Relaxed structures from a DFT study of Zr on Si's site at the intrinsic stacking fault on (111) in SiC (F-43m)

They can include metastable forms, forms that only their symmetry keeps from distorting, and reference structures, such as a clean host or a free molecule. Many lattices were held, and may come from another functional. Learned potentials proposed many of the starting structures, and made any amorphous part.

A periodic cell with the fault and a point defect at one site (132 C, 131 Si and 1 Zr atoms), relaxed in r2SCAN:
264
Lattice="9.2362 -5.3325 0 0 10.6651 0 0 0 27.6685" pbc="T T T"
C 4.619 -2.667 1.879
C 7.698 -2.667 1.879
C 0.001 -0.001 1.879
C 3.079 -0.001 1.879
C 6.158 -0.001 1.879
C 1.54 2.666 1.879
C 4.618 2.666 1.879
C 7.697 2.666 1.879
C 0.001 5.332 1.879
C 3.079 5.332 1.879
C 6.158 5.332 1.879
C 1.54 7.998 1.879
Si 6.158 -3.555 2.504
Si 1.54 -0.889 2.505
Si 4.619 -0.889 2.505
Si 7.698 -0.889 2.505
Si 0.001 1.777 2.505
Si 3.079 1.777 2.505
Si 6.158 1.777 2.505
Si 1.54 4.443 2.505
Si 4.619 4.443 2.505
Si 7.697 4.443 2.505
Si 0 7.11 2.504
Si 3.079 7.11 2.505
C 6.158 -3.555 4.389
C 1.54 -0.889 4.391
C 4.618 -0.889 4.39
C 7.698 -0.89 4.39
C 0.001 1.777 4.39
C 3.079 1.777 4.391
C 6.157 1.777 4.39
C 1.54 4.443 4.391
C 4.618 4.443 4.391
C 7.697 4.443 4.39
C 0 7.109 4.389
C 3.079 7.11 4.39
Si 7.698 -4.444 5.015
Si 3.079 -1.777 5.017
Si 6.158 -1.778 5.015
Si 1.54 0.888 5.018
Si 4.618 0.888 5.018
Si 7.697 0.888 5.015
Si 0.001 3.554 5.017
Si 3.079 3.554 5.018
Si 6.157 3.554 5.017
Si 1.539 6.221 5.015
Si 4.619 6.221 5.015
Si 0 8.887 5.015
C 7.698 -4.444 6.899
C 3.079 -1.777 6.903
C 6.157 -1.778 6.899
C 1.541 0.888 6.904
C 4.618 0.888 6.904
C 7.697 0.889 6.899
C 0.002 3.554 6.903
C 3.079 3.554 6.904
C 6.156 3.554 6.903
C 1.539 6.22 6.899
C 4.619 6.22 6.899
C 0.001 8.887 6.899
Si 7.696 -2.666 7.524
Si 0 -0.001 7.526
Si 3.079 0.002 7.533
Si 6.158 -0.001 7.526
Si 9.235 0 7.524
Si 1.542 2.664 7.533
Si 4.617 2.664 7.533
Si 7.698 2.667 7.524
Si 3.079 5.332 7.526
Si 6.159 5.333 7.524
Si 1.54 7.997 7.524
Si 4.619 7.997 7.525
C 7.694 -2.664 9.407
C 0 0 9.411
C 3.079 0.002 9.423
C 6.158 -0.001 9.411
C 9.234 0.001 9.407
C 1.542 2.665 9.423
C 4.617 2.665 9.423
C 7.7 2.668 9.407
C 3.079 5.332 9.411
C 6.161 5.334 9.407
C 1.54 7.995 9.407
C 4.618 7.994 9.407
Si 6.158 -3.555 10.035
Si 9.23 -3.553 10.033
Si 4.62 -0.897 10.033
Si 7.697 -0.889 10.038
Si 6.165 1.779 10.033
Si 1.534 4.448 10.033
Si 4.624 4.448 10.033
Si 7.698 4.444 10.038
Si 0 7.11 10.035
Si 3.079 7.108 10.038
Si 1.538 9.769 10.033
Si 3.079 1.777 10.065
C 6.158 -3.555 11.919
C 9.221 -3.55 11.91
C 4.623 -0.906 11.91
C 7.697 -0.889 11.925
C 6.174 1.782 11.91
C 7.698 4.444 11.926
C 1.528 4.455 11.91
C 4.631 4.455 11.91
C 0.001 7.11 11.919
C 3.079 7.11 11.926
C 1.536 9.759 11.91
C 3.079 1.777 11.988
Si 1.49 0.859 12.537
Si 4.668 0.859 12.537
Si 3.079 3.612 12.537
Si 3.079 -1.778 12.554
Si 6.164 -1.785 12.559
Si 7.707 0.887 12.559
Si 9.231 3.547 12.559
Si 0.001 3.555 12.554
Si 6.158 3.554 12.554
Si 1.536 6.23 12.559
Si 4.623 6.23 12.559
Si 7.688 6.22 12.559
C 1.335 0.77 14.376
C 4.823 0.77 14.376
C 3.079 3.791 14.376
C 3.079 -1.767 14.451
C 6.187 -1.808 14.452
C 7.737 0.878 14.452
C 0.01 3.549 14.451
C 6.149 3.549 14.45
C 9.208 3.525 14.452
C 7.657 6.211 14.452
C 1.529 6.261 14.452
C 4.63 6.26 14.452
Zr 3.079 1.777 15.01
Si 6.158 -3.555 15.091
Si 9.185 -3.572 15.08
Si 4.659 -0.926 15.08
Si 7.706 -0.894 15.083
Si 6.21 1.761 15.08
Si 7.69 4.439 15.083
Si 1.528 4.497 15.08
Si 4.631 4.496 15.08
Si 0.001 7.11 15.091
Si 3.08 7.119 15.083
Si 1.5 9.739 15.08
C 6.158 -3.555 16.984
C 9.233 -3.559 16.978
C 4.624 -0.891 16.978
C 7.699 -0.89 16.978
C 6.162 1.773 16.978
C 1.541 4.448 16.978
C 4.618 4.448 16.978
C 7.696 4.442 16.977
C 0.001 7.11 16.984
C 3.08 7.111 16.978
C 1.535 9.774 16.978
C 3.079 1.777 17.137
Si 3.08 -1.777 17.604
Si 6.162 -1.779 17.61
Si 1.528 0.881 17.637
Si 4.631 0.882 17.637
Si 7.701 0.886 17.61
Si 0.001 3.554 17.604
Si 3.08 3.568 17.637
Si 6.158 3.554 17.604
Si 9.233 3.553 17.61
Si 1.541 6.225 17.611
Si 4.618 6.225 17.611
Si 7.694 6.218 17.61
C 3.08 -1.776 19.492
C 6.161 -1.778 19.496
C 1.527 0.881 19.518
C 4.632 0.881 19.518
C 7.699 0.886 19.496
C 0.003 3.554 19.492
C 3.08 3.57 19.518
C 6.156 3.553 19.492
C 9.234 3.554 19.496
C 1.542 6.224 19.497
C 4.618 6.224 19.497
C 7.696 6.219 19.497
Si 4.62 -2.664 20.122
Si 7.699 -2.668 20.123
Si 3.08 -0.001 20.129
Si 6.165 -0.005 20.135
Si 1.54 2.666 20.129
Si 4.619 2.666 20.129
Si 7.696 2.664 20.122
Si 0.003 5.332 20.122
Si 3.08 5.34 20.135
Si 6.156 5.331 20.122
Si 9.23 5.328 20.135
Si 1.54 8.001 20.122
C 4.619 -2.665 22.01
C 7.699 -2.667 22.01
C 3.08 -0.001 22.014
C 6.163 -0.003 22.018
C 1.54 2.666 22.015
C 4.62 2.666 22.014
C 7.696 2.665 22.009
C 0.002 5.331 22.01
C 3.08 5.337 22.018
C 6.157 5.331 22.009
C 9.233 5.33 22.018
C 1.54 8 22.009
Si 6.159 -3.555 22.635
Si 1.539 -0.889 22.639
Si 4.62 -0.889 22.639
Si 7.701 -0.891 22.64
Si 0.001 1.776 22.639
Si 3.08 1.777 22.639
Si 6.159 1.776 22.639
Si 1.541 4.444 22.64
Si 4.619 4.444 22.64
Si 7.695 4.442 22.64
Si 0.001 7.11 22.635
Si 3.08 7.113 22.64
C 6.159 -3.555 24.522
C 1.54 -0.889 24.525
C 4.619 -0.889 24.525
C 7.7 -0.89 24.525
C 0.001 1.777 24.525
C 3.08 1.777 24.525
C 6.159 1.777 24.525
C 1.541 4.444 24.525
C 4.619 4.444 24.525
C 7.696 4.442 24.525
C 0.001 7.11 24.522
C 3.08 7.112 24.525
Si 7.697 -4.444 25.15
Si 6.159 -1.778 25.149
Si 7.698 0.888 25.15
Si 1.54 6.222 25.15
Si 4.619 6.222 25.15
Si 0 8.887 25.15
Si 3.08 -1.777 25.151
Si 1.54 0.888 25.151
Si 4.619 0.888 25.151
Si 0.002 3.554 25.151
Si 3.08 3.555 25.151
Si 6.158 3.554 25.151
C 7.698 -4.444 27.036
C 3.08 -1.778 27.036
C 6.159 -1.778 27.035
C 1.54 0.888 27.036
C 4.619 0.888 27.036
C 7.698 0.888 27.035
C 0.001 3.554 27.036
C 3.08 3.555 27.036
C 6.158 3.554 27.036
C 1.54 6.221 27.036
C 4.619 6.221 27.036
C 0.001 8.887 27.035
Si 4.619 -2.666 27.662
Si 7.698 -2.667 27.662
Si 0.001 -0.001 27.662
Si 3.08 -0.001 27.662
Si 6.159 -0.001 27.661
Si 1.54 2.666 27.662
Si 4.619 2.666 27.662
Si 7.697 2.666 27.662
Si 0.001 5.332 27.662
Si 3.08 5.332 27.662
Si 6.158 5.332 27.662
Si 1.54 7.999 27.662

A periodic cell with the fault and a point defect at one site (132 C, 131 Si and 1 Zr atoms), relaxed in r2SCAN:
264
Lattice="9.2362 -5.3325 0 0 10.6651 0 0 0 27.6685" pbc="T T T"
C 4.618 -2.666 1.874
C 7.697 -2.666 1.875
C 0.001 0 1.873
C 3.079 0 1.874
C 6.158 0 1.874
C 1.54 2.665 1.874
C 4.619 2.666 1.875
C 7.698 2.666 1.874
C 0 5.332 1.874
C 3.079 5.332 1.874
C 6.158 5.333 1.874
C 1.54 7.998 1.875
Si 6.158 -3.555 2.5
Si 1.54 -0.889 2.5
Si 4.618 -0.888 2.498
Si 7.697 -0.889 2.5
Si 0.001 1.777 2.5
Si 3.079 1.777 2.5
Si 6.159 1.777 2.5
Si 1.54 4.443 2.498
Si 4.619 4.444 2.5
Si 7.698 4.444 2.498
Si 0 7.11 2.5
Si 3.08 7.11 2.5
C 6.157 -3.555 4.386
C 1.54 -0.889 4.385
C 4.617 -0.888 4.381
C 7.697 -0.889 4.386
C 0.001 1.777 4.385
C 3.079 1.777 4.385
C 6.159 1.778 4.385
C 1.54 4.441 4.381
C 4.619 4.444 4.385
C 7.699 4.445 4.381
C 0 7.109 4.386
C 3.079 7.109 4.385
Si 7.697 -4.444 5.009
Si 3.079 -1.777 5.009
Si 6.154 -1.776 5.007
Si 1.54 0.889 5.011
Si 4.618 0.889 5.009
Si 7.697 0.889 5.013
Si 0.001 3.555 5.01
Si 3.079 3.555 5.009
Si 6.162 3.557 5.008
Si 1.54 6.217 5.007
Si 4.618 6.221 5.013
Si 0 8.888 5.009
C 7.697 -4.442 6.894
C 6.15 -1.773 6.889
C 9.235 -1.779 6.895
C 1.539 0.888 6.897
C 4.618 0.89 6.894
C 7.697 0.889 6.9
C 3.08 3.554 6.894
C 6.166 3.56 6.889
C 1.54 6.212 6.889
C 4.618 6.221 6.9
C 0.002 8.887 6.894
C 3.077 8.887 6.894
Si 4.615 -2.665 7.524
Si 7.687 -2.66 7.509
Si 0 0 7.522
Si 3.079 0 7.522
Si 6.155 0.002 7.524
Si 1.54 2.666 7.522
Si 4.629 2.672 7.509
Si 7.7 2.668 7.524
Si 0 5.329 7.524
Si 3.079 5.329 7.524
Si 6.161 5.334 7.524
Si 1.54 7.987 7.509
C 7.674 -2.653 9.382
C 0.002 0.001 9.412
C 3.077 0.001 9.412
C 6.152 0.005 9.412
C 9.235 -0.008 9.412
C 1.54 2.664 9.412
C 4.642 2.679 9.382
C 7.704 2.668 9.412
C 3.081 5.325 9.412
C 6.163 5.337 9.412
C 1.54 7.972 9.382
C 4.611 8.001 9.412
Si 6.149 -3.549 10.037
Si 9.204 -3.537 10.008
Si 4.615 -0.887 10.042
Si 7.688 -0.885 10.037
Si 3.111 1.796 10.008
Si 6.166 1.783 10.037
Si 1.54 4.44 10.042
Si 4.628 4.448 10.037
Si 7.701 4.446 10.042
Si 0.001 7.1 10.037
Si 3.078 7.1 10.037
Si 1.54 9.739 10.008
C 9.059 -3.452 11.855
C 4.61 -0.884 11.933
C 7.671 -0.865 11.927
C 9.229 1.742 11.927
C 6.192 1.788 11.927
C 3.257 1.88 11.855
C 1.54 4.434 11.933
C 7.705 4.448 11.933
C 4.645 4.468 11.927
C 3.087 7.075 11.927
C 6.124 7.121 11.927
C 1.54 9.571 11.855
Si 6.149 -1.772 12.563
Si 9.2 -1.747 12.556
Zr 1.54 0.889 12.571
Si 4.664 0.905 12.556
Si 7.697 0.889 12.563
Si 9.228 3.507 12.556
Si 3.116 3.586 12.556
Si 6.167 3.56 12.563
Si 1.54 6.211 12.563
Si 4.618 6.221 12.563
Si 7.652 6.238 12.556
Si 3.087 8.84 12.556
C 7.696 -4.44 14.458
C 6.156 -1.777 14.458
C 9.233 -1.778 14.458
C 4.62 0.892 14.458
C 7.697 0.889 14.457
C 3.083 3.554 14.458
C 6.16 3.556 14.458
C 1.54 6.22 14.458
C 4.619 6.221 14.457
C 0.003 8.885 14.458
C 3.077 8.885 14.458
C 1.54 0.889 14.673
Si 6.154 -3.553 15.092
Si 9.217 -3.543 15.138
Si 4.617 -0.888 15.089
Si 7.694 -0.886 15.092
Si 3.099 1.789 15.138
Si 6.161 1.779 15.092
Si 1.54 4.442 15.089
Si 4.622 4.446 15.092
Si 7.699 4.444 15.089
Si 0 7.106 15.092
Si 3.08 7.106 15.092
Si 1.54 9.753 15.138
C 6.155 -3.554 16.985
C 9.22 -3.545 17.019
C 4.616 -0.887 16.985
C 7.695 -0.887 16.985
C 3.097 1.788 17.019
C 6.161 1.779 16.985
C 1.54 4.44 16.985
C 4.621 4.446 16.985
C 7.701 4.446 16.985
C 0 7.107 16.985
C 3.08 7.107 16.985
C 1.54 9.756 17.019
Si 6.156 -1.776 17.611
Si 9.233 -1.771 17.623
Si 1.54 0.889 17.612
Si 4.627 0.889 17.623
Si 7.698 0.889 17.611
Si 9.233 3.548 17.623
Si 3.084 3.562 17.623
Si 6.16 3.556 17.611
Si 1.54 6.219 17.611
Si 4.619 6.221 17.611
Si 7.69 6.222 17.623
Si 3.083 8.88 17.623
C 3.084 -1.78 19.505
C 6.159 -1.778 19.496
C 1.54 0.889 19.5
C 4.623 0.886 19.505
C 7.698 0.889 19.497
C 0.001 3.56 19.505
C 3.08 3.56 19.505
C 6.158 3.555 19.497
C 9.233 3.553 19.505
C 1.54 6.222 19.497
C 4.619 6.221 19.497
C 7.694 6.219 19.505
Si 4.621 -2.667 20.128
Si 7.697 -2.666 20.126
Si 0 0 20.127
Si 3.08 0 20.127
Si 6.161 -0.001 20.128
Si 1.54 2.667 20.127
Si 4.619 2.666 20.127
Si 7.695 2.665 20.128
Si 0.001 5.335 20.128
Si 3.079 5.335 20.128
Si 6.156 5.331 20.128
Si 1.54 7.999 20.126
C 4.62 -2.667 22.012
C 7.698 -2.666 22.011
C 0.001 0 22.012
C 3.08 0 22.012
C 6.16 -0.001 22.012
C 1.54 2.667 22.012
C 4.619 2.666 22.011
C 7.696 2.666 22.012
C 0.001 5.334 22.012
C 3.079 5.334 22.012
C 6.157 5.332 22.012
C 1.54 7.999 22.011
Si 6.159 -3.556 22.638
Si 1.54 -0.889 22.637
Si 4.62 -0.889 22.637
Si 7.698 -0.889 22.638
Si 0.001 1.777 22.637
Si 3.08 1.777 22.637
Si 6.158 1.777 22.638
Si 1.54 4.445 22.637
Si 4.618 4.444 22.638
Si 7.697 4.444 22.637
Si 0.001 7.111 22.638
Si 3.08 7.111 22.638
C 6.159 -3.555 24.522
C 1.54 -0.889 24.522
C 4.619 -0.889 24.522
C 7.698 -0.889 24.523
C 0.001 1.778 24.522
C 3.08 1.778 24.522
C 6.158 1.777 24.523
C 1.54 4.444 24.522
C 4.618 4.444 24.523
C 7.697 4.444 24.522
C 0.001 7.111 24.523
C 3.08 7.11 24.523
Si 7.698 -4.444 25.148
Si 3.08 -1.777 25.148
Si 6.159 -1.778 25.148
Si 1.54 0.889 25.147
Si 4.619 0.889 25.148
Si 7.698 0.889 25.148
Si 0.001 3.555 25.148
Si 3.079 3.555 25.148
Si 6.158 3.555 25.148
Si 1.54 6.222 25.148
Si 4.619 6.221 25.148
Si 0.001 8.888 25.148
C 7.698 -4.444 27.033
C 3.079 -1.778 27.033
C 6.158 -1.778 27.033
C 1.54 0.889 27.032
C 4.619 0.889 27.033
C 7.698 0.889 27.033
C 0.001 3.555 27.033
C 3.079 3.555 27.033
C 6.158 3.555 27.033
C 1.54 6.221 27.033
C 4.619 6.221 27.033
C 0.001 8.888 27.033
Si 4.619 -2.666 27.658
Si 7.698 -2.666 27.659
Si 0.001 0 27.658
Si 3.079 0 27.658
Si 6.158 0 27.658
Si 1.54 2.666 27.658
Si 4.619 2.666 27.658
Si 7.698 2.666 27.658
Si 0.001 5.333 27.658
Si 3.08 5.332 27.658
Si 6.158 5.333 27.658
Si 1.54 7.999 27.658

A periodic cell with the fault and a point defect at one site (132 C, 131 Si and 1 Zr atoms), relaxed in r2SCAN:
264
Lattice="9.2362 -5.3325 0 0 10.6651 0 0 0 27.6685" pbc="T T T"
C 7.697 -2.668 1.882
C 3.079 -0.001 1.882
C 6.158 -0.001 1.881
C 1.539 2.665 1.882
C 4.617 2.665 1.882
C 7.696 2.665 1.881
C 0 5.332 1.881
C 3.079 5.332 1.881
C 6.157 5.331 1.881
C 1.539 7.998 1.882
C 4.618 7.998 1.881
C 0 10.664 1.882
Si 1.539 -0.89 2.508
Si 4.618 -0.89 2.507
Si 7.697 -0.89 2.507
Si 0 1.776 2.508
Si 3.078 1.776 2.508
Si 6.157 1.776 2.507
Si 1.539 4.443 2.507
Si 4.618 4.443 2.507
Si 7.697 4.443 2.507
Si 0 7.109 2.507
Si 3.079 7.109 2.507
Si 6.158 7.109 2.507
C 6.158 -3.556 4.393
C 1.539 -0.889 4.393
C 4.618 -0.89 4.393
C 7.697 -0.89 4.393
C 0 1.776 4.393
C 3.078 1.776 4.393
C 6.157 1.776 4.392
C 1.539 4.443 4.393
C 4.618 4.443 4.392
C 7.697 4.443 4.393
C 0 7.11 4.393
C 3.079 7.11 4.392
Si 7.697 -4.445 5.019
Si 3.079 -1.778 5.019
Si 6.158 -1.779 5.018
Si 1.539 0.888 5.02
Si 4.618 0.888 5.019
Si 7.697 0.888 5.018
Si 0 3.554 5.019
Si 3.079 3.554 5.019
Si 6.157 3.554 5.018
Si 1.539 6.221 5.018
Si 4.618 6.22 5.018
Si 0 8.887 5.019
C 7.698 -4.445 6.904
C 3.079 -1.778 6.904
C 6.159 -1.779 6.904
C 1.54 0.888 6.905
C 4.618 0.888 6.904
C 7.697 0.888 6.902
C 0.001 3.554 6.904
C 3.078 3.554 6.904
C 6.157 3.554 6.904
C 1.54 6.222 6.904
C 4.618 6.221 6.902
C 0 8.887 6.904
Si 4.618 -2.667 7.528
Si 7.698 -2.668 7.53
Si 0.001 -0.001 7.531
Si 3.079 -0.001 7.531
Si 6.158 -0.001 7.528
Si 1.54 2.665 7.531
Si 4.617 2.665 7.53
Si 7.697 2.665 7.528
Si 0 5.332 7.528
Si 3.079 5.332 7.528
Si 6.158 5.332 7.528
Si 1.54 7.999 7.531
C 4.618 -2.667 9.412
C 7.699 -2.668 9.417
C 0.001 0 9.418
C 3.079 0 9.418
C 6.158 0 9.412
C 1.54 2.665 9.417
C 4.617 2.665 9.417
C 7.698 2.665 9.412
C 0 5.332 9.412
C 3.08 5.332 9.412
C 6.158 5.332 9.412
C 1.54 8 9.417
Si 6.157 -3.555 10.038
Si 1.54 -0.887 10.046
Si 4.62 -0.89 10.037
Si 7.697 -0.889 10.038
Si 0.003 1.776 10.046
Si 3.077 1.776 10.046
Si 6.159 1.777 10.038
Si 1.54 4.445 10.037
Si 4.619 4.444 10.038
Si 7.696 4.442 10.037
Si 0 7.108 10.038
Si 3.079 7.109 10.038
C 6.156 -3.555 11.92
C 1.54 -0.888 11.936
C 4.622 -0.891 11.919
C 7.696 -0.888 11.921
C 0.002 1.776 11.936
C 3.078 1.776 11.936
C 6.16 1.778 11.921
C 1.54 4.447 11.919
C 4.621 4.445 11.921
C 7.695 4.442 11.919
C 0 7.107 11.921
C 3.08 7.107 11.921
Si 3.086 -1.783 12.549
Si 4.626 0.885 12.549
Si 9.23 3.55 12.549
Si 0 3.563 12.549
Si 3.08 3.563 12.549
Si 7.69 6.217 12.549
Si 6.16 -1.779 12.555
Si 1.54 0.888 12.58
Si 7.698 0.888 12.554
Si 6.157 3.554 12.556
Si 1.54 6.222 12.556
Si 4.619 6.221 12.554
C 6.16 -1.779 14.448
C 9.234 -1.76 14.432
C 4.636 0.882 14.431
C 7.698 0.888 14.442
C 9.223 3.543 14.432
C 3.082 3.572 14.432
C 6.157 3.554 14.448
C 1.54 6.222 14.448
C 4.619 6.221 14.442
C 7.681 6.214 14.431
C 3.094 8.875 14.432
C 1.54 0.888 14.506
Si 9.188 -3.527 15.055
Si 4.62 -0.89 15.075
Si 7.693 -0.882 15.081
Si 3.129 1.805 15.055
Si 6.167 1.777 15.081
Si 9.233 1.769 15.081
Si 1.54 4.444 15.075
Si 7.696 4.443 15.075
Si 4.624 4.451 15.081
Si 3.084 7.101 15.081
Si 6.149 7.11 15.081
Si 1.54 9.719 15.055
C 9.035 -3.439 16.894
C 3.282 1.894 16.894
C 1.54 9.542 16.894
C 4.611 -0.885 16.97
C 7.671 -0.861 16.974
C 9.226 1.739 16.975
C 6.196 1.786 16.974
C 1.54 4.434 16.97
C 7.705 4.447 16.97
C 4.646 4.472 16.974
C 3.091 7.072 16.974
C 6.12 7.118 16.974
Zr 1.54 0.888 17.53
Si 6.151 -1.774 17.601
Si 9.202 -1.74 17.598
Si 4.67 0.9 17.598
Si 7.698 0.888 17.609
Si 9.222 3.505 17.598
Si 3.115 3.592 17.598
Si 6.165 3.558 17.601
Si 1.54 6.212 17.601
Si 4.619 6.221 17.609
Si 7.647 6.232 17.597
Si 3.095 8.837 17.598
C 6.157 -1.778 19.49
C 4.621 0.888 19.49
C 7.698 0.888 19.496
C 0 3.556 19.49
C 3.08 3.556 19.49
C 6.159 3.555 19.49
C 1.54 6.219 19.49
C 4.619 6.22 19.496
C 7.695 6.22 19.49
C -0.001 8.885 19.49
C 3.081 8.885 19.49
C 1.54 0.888 19.665
Si 4.621 -2.668 20.124
Si 7.697 -2.667 20.119
Si 6.16 -0.002 20.124
Si 4.62 2.666 20.119
Si 7.696 2.665 20.124
Si 0.001 5.334 20.124
Si 3.079 5.334 20.124
Si 6.157 5.331 20.124
Si 1.54 7.997 20.119
Si 3.09 -0.007 20.153
Si 1.54 2.677 20.153
Si 9.227 5.326 20.153
C 4.621 -2.668 22.011
C 7.698 -2.668 22.008
C 3.094 -0.01 22.035
C 6.16 -0.003 22.011
C 1.54 2.683 22.035
C 4.618 2.665 22.008
C 7.695 2.665 22.011
C 0.002 5.334 22.011
C 3.078 5.334 22.011
C 6.157 5.33 22.011
C 9.222 5.323 22.035
C 1.54 7.999 22.008
Si 4.627 -0.894 22.65
Si 7.7 -0.89 22.637
Si 0 1.777 22.643
Si 3.08 1.777 22.643
Si 6.157 1.775 22.637
Si 4.617 4.443 22.637
Si 7.69 4.438 22.65
Si 1.54 4.452 22.65
Si 0 7.111 22.637
Si 3.08 7.111 22.637
Si 6.159 7.107 22.637
Si 1.54 9.774 22.643
C 6.159 -3.557 24.524
C 4.624 -0.893 24.533
C 7.699 -0.89 24.524
C 0 1.777 24.529
C 3.08 1.777 24.529
C 6.157 1.776 24.524
C 1.54 4.449 24.533
C 4.617 4.442 24.524
C 7.692 4.44 24.533
C 0 7.11 24.524
C 3.079 7.11 24.524
C 1.54 9.774 24.529
Si 7.697 0.888 25.15
Si 4.619 6.22 25.15
Si 3.081 -1.779 25.153
Si 6.161 -1.78 25.154
Si 1.54 0.888 25.153
Si 4.619 0.887 25.153
Si 0.001 3.555 25.153
Si 3.079 3.555 25.153
Si 6.155 3.552 25.154
Si 9.235 3.554 25.153
Si 1.54 6.224 25.154
Si 7.697 6.219 25.153
C 3.079 -1.779 27.039
C 6.16 -1.78 27.039
C 1.54 0.888 27.039
C 4.619 0.888 27.039
C 7.697 0.888 27.036
C 0 3.554 27.039
C 3.079 3.554 27.039
C 6.156 3.553 27.039
C 1.54 6.222 27.039
C 4.618 6.22 27.036
C 7.697 6.22 27.039
C 0 8.886 27.039
Si 4.619 -2.668 27.664
Si 7.698 -2.668 27.666
Si 3.079 -0.001 27.664
Si 6.158 -0.001 27.664
Si 1.54 2.666 27.664
Si 4.617 2.665 27.665
Si 7.696 2.665 27.664
Si 0 5.332 27.664
Si 3.079 5.332 27.664
Si 6.157 5.331 27.664
Si 1.54 7.999 27.666
Si 0 10.664 27.664
